Relaxed structures: F-43m GaSb(111)A on R-3 ZnGeO3(0001)

4 cells of GaSb(111)A on 3 of ZnGeO3(0001), with [1-10] along [10-10]; the film is strained by −0.5% and −0.5% in the plane and +0.3% along its normal. The learned potential PET-MAD placed the film on the substrate, for up to three pairs of terminations. DFT then relaxed up to 6 Å on each side of the interface, with the rest of the substrate held and the rest of the film rigid, and the same atoms of each slab alone.

The interface (28 Ga, 24 Ge, 72 O, 28 Sb and 24 Zn atoms), relaxed in r2SCAN+rVV10:
176
Lattice="0 8.6005 0 -7.4482 -4.3002 0 0 0 56" pbc="T T F"
Zn -4.964 -0.001 7.146
Zn -7.447 4.299 7.146
Zn -2.481 4.299 7.146
O -5.872 -1.62 7.425
O -3.107 0.025 7.422
O -5.917 1.595 7.422
O -0.952 1.595 7.422
O -3.389 2.681 7.425
O -5.59 4.325 7.422
O -0.625 4.325 7.422
O -3.434 5.895 7.422
O -0.906 6.981 7.425
Ge -2.483 -1.434 8.382
Ge -4.966 2.866 8.382
Ge -0.001 2.866 8.382
Ge -4.966 -2.868 8.539
Ge -2.483 1.432 8.539
Ge 0 5.733 8.539
O -6.582 -2.705 9.532
O -4.015 -1.551 9.533
O -6.782 -0.047 9.533
O -1.817 -0.047 9.533
O -4.099 1.595 9.532
O -6.498 2.75 9.533
O -1.532 2.75 9.533
O -4.3 4.253 9.533
O -1.616 5.896 9.532
Zn -4.965 -0.001 10.353
Zn -2.482 4.299 10.353
Zn 0.001 8.599 10.353
Zn -2.483 -1.433 11.248
Zn -4.965 2.867 11.248
Zn 0 2.867 11.248
O -5.615 -1.367 12.035
O -3.457 0.121 12.035
O -5.824 1.246 12.035
O -0.859 1.246 12.035
O -3.132 2.933 12.035
O -5.94 4.421 12.035
O -0.974 4.421 12.035
O -3.342 5.546 12.035
O -0.65 7.234 12.035
Ge -4.965 -2.867 12.944
Ge -2.483 1.433 12.944
Ge 0 5.734 12.944
Ge -4.965 0 13.241
Ge 0 0 13.241
Ge -2.483 4.3 13.241
O -6.474 -2.988 14.149
O -4.316 -1.5 14.149
O -6.589 0.187 14.149
O -1.624 0.187 14.149
O -3.991 1.313 14.149
O -6.798 2.8 14.149
O -1.833 2.8 14.149
O -4.107 4.487 14.149
O -1.509 5.613 14.149
Zn -2.483 -1.433 14.926
Zn -4.965 2.867 14.926
Zn 0 2.867 14.926
Zn -4.965 -2.867 15.854
Zn -2.483 1.433 15.854
Zn 0 5.734 15.854
O -5.94 -1.313 16.631
O -3.342 -0.187 16.631
O -5.615 1.5 16.631
O -0.65 1.5 16.631
O -3.457 2.988 16.631
O -5.824 4.113 16.631
O -0.859 4.113 16.631
O -3.132 5.8 16.631
O -0.974 7.288 16.631
Ge -4.965 0 17.539
Ge 0 0 17.539
Ge -2.483 4.3 17.539
Ge -2.483 -1.433 17.837
Ge -4.965 2.867 17.837
Ge 0 2.867 17.837
O -6.798 -2.933 18.745
O -4.107 -1.246 18.745
O -6.474 -0.121 18.745
O -1.509 -0.121 18.745
O -4.316 1.367 18.745
O -6.589 3.054 18.745
O -1.624 3.054 18.745
O -3.991 4.179 18.745
O -1.833 5.667 18.745
Zn -2.495 1.442 19.504
Zn -4.951 5.739 19.503
Zn -0.002 5.72 19.503
Zn -7.447 -4.299 20.407
Zn -4.965 0 20.484
Zn -2.482 4.301 20.501
O -3.352 2.654 21.16
O -0.62 4.371 21.159
O -3.474 5.877 21.157
O -5.859 -1.624 21.277
O -3.111 0.04 21.273
O -0.911 1.515 21.304
O -5.923 1.587 21.274
O -5.68 4.336 21.305
O -0.856 7.054 21.299
Ge -4.918 2.871 22.222
Ge -0.027 2.908 22.219
Ge -2.503 7.127 22.218
Ge -2.478 1.467 22.389
Ge -4.936 5.715 22.388
Ge -0.029 5.724 22.386
O -4.016 -1.59 23.313
O -6.819 -0.023 23.31
O -4.059 1.62 23.313
O -1.573 2.804 23.259
O -4.231 4.263 23.26
O -1.641 5.837 23.252
O -6.498 -2.652 23.493
O -1.896 -0.004 23.484
O -6.495 2.658 23.484
Zn -7.447 4.3 23.745
Zn -4.965 0.003 23.801
Zn -2.483 4.3 24.318
Ga -6.304 -2.267 25.665
Ga -2.318 -0.034 25.698
Ga -6.282 2.297 25.704
Sb -1.386 2.372 26.237
Sb -4.708 4.334 26.24
Sb -1.385 6.163 26.228
Sb -4.96 0.008 26.404
Ga -1.233 2.122 28.876
Ga -5.003 4.312 28.878
Ga -1.24 6.444 28.869
Ga -4.964 0.006 29.12
Sb -3.704 2.204 29.829
Sb -0.042 4.288 29.836
Sb -3.709 6.415 29.837
Sb -0.015 8.584 29.821
Ga -7.444 -4.286 32.475
Ga -3.72 -2.136 32.475
Ga -7.444 0.014 32.475
Ga -3.72 2.165 32.475
Sb -6.203 -2.136 33.367
Sb -2.479 0.014 33.367
Sb -6.203 2.164 33.367
Sb -2.479 4.314 33.367
Ga -6.203 -2.136 36.014
Ga -2.478 0.014 36.014
Ga -6.203 2.165 36.014
Ga -2.478 4.315 36.014
Sb -4.962 0.014 36.906
Sb -1.238 2.164 36.906
Sb -4.962 4.314 36.906
Sb -1.238 6.464 36.906
Ga -4.961 0.014 39.553
Ga -1.237 2.164 39.553
Ga -4.961 4.315 39.553
Ga -1.237 6.465 39.553
Sb -7.444 -4.286 40.445
Sb -3.72 -2.136 40.445
Sb -7.444 0.014 40.445
Sb -3.72 2.164 40.445
Ga -7.444 -4.286 43.092
Ga -3.72 -2.136 43.092
Ga -7.444 0.014 43.092
Ga -3.72 2.165 43.092
Sb -6.202 -2.137 43.772
Sb -2.479 0.013 44.045
Sb -6.203 2.163 44.045
Sb -2.48 4.313 44.047
Ga -6.191 -2.135 46.284
Ga -2.403 -0.118 46.773
Ga -6.362 2.165 46.769
Ga -2.409 4.448 46.774
Sb -4.992 -0.035 47.498
Sb -1.177 2.166 47.491
Sb -4.995 4.363 47.506
Sb -1.242 6.463 47.954
Ga -6.213 -2.135 48.89

The strained slab of F-43m GaSb(111)A alone (28 Ga and 28 Sb atoms), relaxed in r2SCAN+rVV10:
56
Lattice="0 8.6005 0 -7.4482 -4.3002 0 0 0 35.84" pbc="T T F"
Ga -6.281 -2.274 6.587
Ga -2.266 -0.031 6.586
Ga -6.348 2.326 6.585
Sb -1.385 2.435 6.601
Sb -4.65 4.32 6.601
Sb -1.463 6.074 6.592
Sb -4.948 0.037 6.686
Ga -1.245 2.15 9.282
Ga -4.969 4.3 9.282
Ga -1.257 6.428 9.272
Ga -4.967 0.003 9.376
Sb -3.719 2.165 10.229
Sb -0.014 4.294 10.231
Sb -3.727 6.437 10.231
Sb -0.011 8.588 10.198
Ga -3.725 -2.146 12.865
Ga -0.001 0.004 12.865
Ga -3.725 2.154 12.865
Ga -0.001 4.304 12.865
Sb -6.208 -2.147 13.757
Sb -2.484 0.003 13.757
Sb -6.208 2.154 13.757
Sb -2.484 4.304 13.757
Ga -6.208 -2.146 16.404
Ga -2.484 0.004 16.404
Ga -6.208 2.154 16.404
Ga -2.484 4.304 16.404
Sb -4.967 0.003 17.296
Sb -1.243 2.154 17.296
Sb -4.967 4.304 17.296
Sb -1.243 6.454 17.296
Ga -4.966 0.004 19.943
Ga -1.242 2.154 19.943
Ga -4.966 4.304 19.943
Ga -1.242 6.454 19.943
Sb -3.725 -2.147 20.835
Sb -0.001 0.004 20.835
Sb -3.725 2.154 20.835
Sb -0.001 4.304 20.835
Ga -3.725 -2.146 23.482
Ga -0.001 0.004 23.482
Ga -3.725 2.154 23.482
Ga -0.001 4.304 23.482
Sb -6.207 -2.148 24.162
Sb -2.484 0.003 24.435
Sb -6.208 2.152 24.435
Sb -2.485 4.303 24.437
Ga -6.196 -2.146 26.674
Ga -2.408 -0.129 27.162
Ga -6.367 2.154 27.159
Ga -2.414 4.438 27.164
Sb -4.997 -0.046 27.888
Sb -1.182 2.155 27.881
Sb -5 4.352 27.896
Sb -1.247 6.452 28.343
Ga -6.218 -2.146 29.28

The interface (28 Ga, 24 Ge, 72 O, 28 Sb and 24 Zn atoms), relaxed in r2SCAN+rVV10:
176
Lattice="0 8.6005 0 -7.4482 -4.3002 0 0 0 56" pbc="T T F"
Zn -4.964 -0.001 6.817
Zn -7.447 4.299 6.817
Zn -2.481 4.299 6.817
O -5.872 -1.62 7.096
O -3.107 0.025 7.094
O -5.917 1.595 7.093
O -0.952 1.595 7.093
O -3.389 2.681 7.096
O -5.59 4.325 7.094
O -0.625 4.325 7.094
O -3.434 5.895 7.093
O -0.906 6.981 7.096
Ge -2.483 -1.434 8.053
Ge -4.966 2.866 8.053
Ge -0.001 2.866 8.053
Ge -4.966 -2.868 8.21
Ge -2.483 1.432 8.21
Ge 0 5.733 8.21
O -6.582 -2.705 9.203
O -4.015 -1.551 9.204
O -6.782 -0.047 9.204
O -1.817 -0.047 9.204
O -4.099 1.595 9.203
O -6.498 2.75 9.204
O -1.532 2.75 9.204
O -4.3 4.253 9.204
O -1.616 5.896 9.203
Zn -4.965 -0.001 10.024
Zn -2.482 4.299 10.024
Zn 0.001 8.599 10.024
Zn -2.483 -1.433 10.919
Zn -4.965 2.867 10.919
Zn 0 2.867 10.919
O -5.615 -1.367 11.706
O -3.457 0.121 11.706
O -5.824 1.246 11.706
O -0.859 1.246 11.706
O -3.132 2.933 11.706
O -5.94 4.421 11.706
O -0.974 4.421 11.706
O -3.342 5.546 11.706
O -0.65 7.234 11.706
Ge -4.965 -2.867 12.615
Ge -2.483 1.433 12.615
Ge 0 5.734 12.615
Ge -4.965 0 12.912
Ge 0 0 12.912
Ge -2.483 4.3 12.912
O -6.474 -2.988 13.82
O -4.316 -1.5 13.82
O -6.589 0.187 13.82
O -1.624 0.187 13.82
O -3.991 1.313 13.82
O -6.798 2.8 13.82
O -1.833 2.8 13.82
O -4.107 4.487 13.82
O -1.509 5.613 13.82
Zn -2.483 -1.433 14.597
Zn -4.965 2.867 14.597
Zn 0 2.867 14.597
Zn -4.965 -2.867 15.525
Zn -2.483 1.433 15.525
Zn 0 5.734 15.525
O -5.94 -1.313 16.302
O -3.342 -0.187 16.302
O -5.615 1.5 16.302
O -0.65 1.5 16.302
O -3.457 2.988 16.302
O -5.824 4.113 16.302
O -0.859 4.113 16.302
O -3.132 5.8 16.302
O -0.974 7.288 16.302
Ge -4.965 0 17.21
Ge 0 0 17.21
Ge -2.483 4.3 17.21
Ge -2.483 -1.433 17.508
Ge -4.965 2.867 17.508
Ge 0 2.867 17.508
O -6.798 -2.933 18.416
O -4.107 -1.246 18.416
O -6.474 -0.121 18.416
O -1.509 -0.121 18.416
O -4.316 1.367 18.416
O -6.589 3.054 18.416
O -1.624 3.054 18.416
O -3.991 4.179 18.416
O -1.833 5.667 18.416
Zn -4.968 -2.861 19.18
Zn -2.476 1.421 19.179
Zn -0.004 5.737 19.176
Zn -4.965 0.035 20.135
Zn -7.428 4.292 20.147
Zn -2.496 4.299 20.099
O -5.827 -1.605 20.85
O -0.99 1.567 20.843
O -3.147 0.067 20.899
O -5.598 4.353 20.91
O -0.641 4.37 20.91
O -3.419 5.853 20.935
O -0.882 6.995 20.893
O -5.915 1.578 20.953
O -3.371 2.728 20.972
Ge 0 2.839 21.771
Ge -2.479 -1.409 21.903
Ge -4.987 2.89 21.969
Ge -4.975 -2.851 22.056
Ge -2.492 1.436 22.062
Ge -7.442 1.491 22.065
O -6.599 -2.702 22.922
O -4.02 -1.569 22.995
O -6.734 -0.038 22.983
O -1.831 -0.01 22.983
O -1.506 2.748 22.974
O -6.536 2.767 23.041
O -1.559 5.926 23.035
O -4.046 1.635 23.076
O -4.366 4.308 23.076
Zn -2.51 4.325 23.267
Zn -4.755 0.018 23.756
Zn -0.037 0.029 23.779
Sb -7.026 -0.838 24.976
Ga -0.43 0.579 26.174
Ga -4.712 -1.093 26.744
Ga -0.495 5.035 26.871
Ga -4.22 2.941 27.261
Sb -3.106 5.308 27.404
Sb -2.902 0.713 27.495
Sb -6.774 2.911 27.724
Sb -7.05 -1.655 27.912
Ga -2.997 0.839 30.219
Ga -3.018 5.17 30.172
Ga -6.734 2.998 30.342
Ga -6.731 -1.3 30.457
Sb -5.491 0.85 31.19
Sb -1.767 3 31.19
Sb -5.491 5.15 31.19
Sb -1.767 7.3 31.19
Ga -5.491 0.85 33.837
Ga -1.767 3 33.837
Ga -5.491 5.15 33.837
Ga -1.767 7.3 33.837
Sb -4.25 -1.3 34.729
Sb -0.526 0.85 34.729
Sb -4.25 3 34.729
Sb -0.526 5.15 34.729
Ga -4.25 -1.3 37.376
Ga -0.525 0.85 37.376
Ga -4.25 3 37.376
Ga -0.525 5.15 37.376
Sb -6.733 -1.3 38.268
Sb -3.009 0.85 38.268
Sb -6.733 3 38.268
Sb -3.009 5.15 38.268
Ga -6.732 -1.3 40.915
Ga -3.008 0.85 40.915
Ga -6.732 3 40.915
Ga -3.008 5.15 40.915
Sb -5.491 0.85 41.807
Sb -1.767 3 41.807
Sb -5.491 5.15 41.807
Sb -1.767 7.3 41.807
Ga -5.493 0.849 44.447
Ga -1.764 2.988 44.463
Ga -5.508 5.151 44.461
Ga -1.765 7.306 44.463
Sb -0.53 0.845 45.348
Sb -4.25 -1.31 45.364
Sb -4.251 3.007 45.364
Sb -0.537 5.146 45.368
Ga -4.55 -0.801 47.963
Ga -7.402 0.837 47.966
Ga -0.538 0.847 47.989
Ga -4.546 2.5 47.962
Sb -6.78 -1.375 49.2
Sb -2.942 0.849 49.195
Sb -6.783 3.057 49.185

The strained slab of F-43m GaSb(111)A alone (28 Ga and 28 Sb atoms), relaxed in r2SCAN+rVV10:
56
Lattice="0 8.6005 0 -7.4482 -4.3002 0 0 0 38.4" pbc="T T F"
Sb -6.784 -1.377 6.93
Ga -4.702 -1.385 8.819
Ga -0.365 1.141 8.824
Ga -0.385 4.723 8.819
Ga -4.302 2.922 9.482
Sb -3.002 0.674 9.627
Sb -6.899 2.925 9.627
Sb -3.001 5.176 9.625
Sb -6.778 -1.365 10.439
Ga -3.036 0.763 12.393
Ga -6.806 2.94 12.392
Ga -3.033 5.122 12.395
Ga -6.774 -1.359 12.931
Sb -5.532 0.793 13.417
Sb -1.808 2.943 13.417
Sb -5.532 5.093 13.417
Sb -1.808 7.243 13.417
Ga -5.531 0.793 16.063
Ga -1.807 2.944 16.063
Ga -5.531 5.094 16.063
Ga -1.807 7.244 16.063
Sb -4.29 -1.357 16.956
Sb -0.566 0.793 16.956
Sb -4.29 2.943 16.956
Sb -0.566 5.093 16.956
Ga -4.29 -1.357 19.602
Ga -0.566 0.793 19.602
Ga -4.29 2.944 19.602
Ga -0.566 5.094 19.602
Sb -6.773 -1.357 20.495
Sb -3.049 0.793 20.495
Sb -6.773 2.943 20.495
Sb -3.049 5.093 20.495
Ga -6.773 -1.357 23.141
Ga -3.049 0.793 23.141
Ga -6.773 2.944 23.141
Ga -3.049 5.094 23.141
Sb -5.532 0.793 24.034
Sb -1.808 2.943 24.034
Sb -5.532 5.093 24.034
Sb -1.808 7.243 24.034
Ga -5.533 0.793 26.673
Ga -1.805 2.932 26.69
Ga -5.548 5.095 26.688
Ga -1.805 7.25 26.689
Sb -4.29 -1.366 27.591
Sb -0.571 0.789 27.574
Sb -4.291 2.951 27.59
Sb -0.577 5.089 27.595
Ga -4.591 -0.857 30.19
Ga -7.442 0.781 30.192
Ga -0.579 0.791 30.216
Ga -4.587 2.443 30.189
Sb -6.821 -1.432 31.426
Sb -2.982 0.793 31.421
Sb -6.823 3.001 31.411
